Relaxed structures: P63/mmc Re(0001) on P-3m1 Ho2O2Se(0001)

7 cells of Re(0001) on 4 of Ho2O2Se(0001), with [41-50] along [11-20]; the film is strained by +4.1% and +4.1% in the plane and −2.6% along its normal. The learned potential PET-MAD placed the film on the substrate, for up to three pairs of terminations. DFT then relaxed up to 6 Å on each side of the interface, with the rest of the substrate held and the rest of the film rigid, and the same atoms of each slab alone.

The interface (Ho24O24Re42Se12), relaxed in r2SCAN+rVV10:
102
Lattice="7.5793 0 0 -3.7897 6.5639 0 0 0 44.8" pbc="T T F"
O 0 2.188 6.661
O 3.79 2.188 6.661
O -1.895 5.47 6.661
O 1.895 5.47 6.661
Ho 1.894 1.093 7.237
Ho 5.683 1.093 7.237
Ho -0.001 4.375 7.237
Ho 3.788 4.375 7.237
Se -0.001 0.002 9.236
Se 3.789 0.002 9.236
Se -1.895 3.284 9.236
Se 1.894 3.284 9.236
Ho -0.004 2.187 11.236
Ho 3.786 2.187 11.236
Ho -1.899 5.468 11.236
Ho 1.891 5.468 11.236
O 1.895 1.094 11.818
O 5.685 1.094 11.818
O 0 4.376 11.818
O 3.79 4.376 11.818
O 0 2.188 13.509
O 3.79 2.188 13.509
O -1.895 5.47 13.509
O 1.895 5.47 13.509
Ho 1.895 1.094 14.071
Ho 5.685 1.094 14.071
Ho 0 4.376 14.071
Ho 3.79 4.376 14.071
Se 0 0 16.035
Se 3.79 0 16.035
Se -1.895 3.282 16.035
Se 1.895 3.282 16.035
Ho 0 2.188 18
Ho 3.79 2.188 18
Ho -1.895 5.47 18
Ho 1.895 5.47 18
O 1.895 1.094 18.562
O 5.685 1.094 18.562
O 0 4.376 18.562
O 3.79 4.376 18.562
O 0 2.188 20.253
O 3.79 2.188 20.253
O -1.895 5.47 20.253
O 1.895 5.47 20.253
Ho 1.896 1.094 20.812
Ho 5.684 1.094 20.809
Ho -0.001 4.375 20.812
Ho 3.789 4.377 20.812
Se 3.81 0.006 22.776
Se 7.562 0.014 22.775
Se 1.894 3.282 22.774
Se 5.679 3.26 22.776
Ho -0.003 2.223 24.73
Ho 3.757 2.168 24.728
Ho -1.895 5.469 24.717
Ho 1.926 5.452 24.729
O 1.796 1.083 25.213
O 3.845 4.297 25.213
O 0.04 4.464 25.215
O 5.683 1.094 25.506
Re 1.41 0.591 27.359
Re 4.466 4.209 27.356
Re -0.195 5.051 27.36
Re 4.126 1.288 27.532
Re -0.951 2.347 27.533
Re 1.893 3.282 27.524
Re 2.503 6.214 27.533
Re 2.92 0.146 29.474
Re 0.808 2.016 29.508
Re 3.535 2.978 29.507
Re -1.337 3.97 29.474
Re 1.342 4.861 29.51
Re 4.103 5.74 29.471
Re 5.685 1.097 29.574
Re 1.348 0.459 31.764
Re 4.04 1.403 31.774
Re -0.808 2.348 31.776
Re 1.89 3.276 31.758
Re 4.6 4.212 31.764
Re -0.274 5.152 31.761
Re 2.439 6.08 31.775
Re 2.975 0.158 33.857
Re 5.682 1.095 33.857
Re 0.809 2.033 33.857
Re 3.516 2.971 33.857
Re -1.356 3.908 33.857
Re 1.351 4.846 33.857
Re 4.058 5.784 33.857
Re 1.349 0.471 36.076
Re 4.055 1.409 36.076
Re -0.817 2.347 36.076
Re 1.89 3.285 36.076
Re 4.597 4.222 36.076
Re -0.276 5.16 36.076
Re 2.431 6.098 36.076
Re 2.97 0.158 38.094
Re 5.677 1.096 38.094
Re 0.805 2.033 38.094
Re 3.512 2.971 38.094
Re -1.361 3.909 38.094
Re 1.346 4.846 38.094
Re 4.053 5.784 38.094

The strained slab of P63/mmc Re(0001) alone (Re42), relaxed in r2SCAN+rVV10:
42
Lattice="7.5793 0 0 -3.7897 6.5639 0 0 0 24" pbc="T T F"
Re 1.348 0.464 6.686
Re 4.055 1.402 6.686
Re -0.817 2.34 6.686
Re 1.89 3.277 6.686
Re 4.597 4.215 6.686
Re -0.276 5.153 6.686
Re 2.431 6.09 6.686
Re 2.975 0.156 8.705
Re 5.682 1.094 8.705
Re 0.81 2.032 8.705
Re 3.517 2.97 8.705
Re -1.356 3.907 8.705
Re 1.351 4.845 8.705
Re 4.058 5.783 8.705
Re 1.349 0.453 10.972
Re 4.056 1.391 10.972
Re -0.817 2.329 10.972
Re 1.89 3.267 10.972
Re 4.597 4.204 10.972
Re -0.275 5.142 10.972
Re 2.432 6.08 10.972
Re 2.973 0.15 13.06
Re 5.68 1.088 13.06
Re 0.808 2.026 13.06
Re 3.514 2.963 13.06
Re -1.358 3.901 13.06
Re 1.349 4.839 13.06
Re 4.056 5.776 13.06
Re 1.347 0.464 15.279
Re 4.054 1.402 15.279
Re -0.819 2.339 15.279
Re 1.888 3.277 15.279
Re 4.595 4.215 15.279
Re -0.277 5.152 15.279
Re 2.43 6.09 15.279
Re 2.969 0.151 17.298
Re 5.676 1.088 17.298
Re 0.803 2.026 17.298
Re 3.51 2.964 17.298
Re -1.362 3.901 17.298
Re 1.345 4.839 17.298
Re 4.051 5.777 17.298
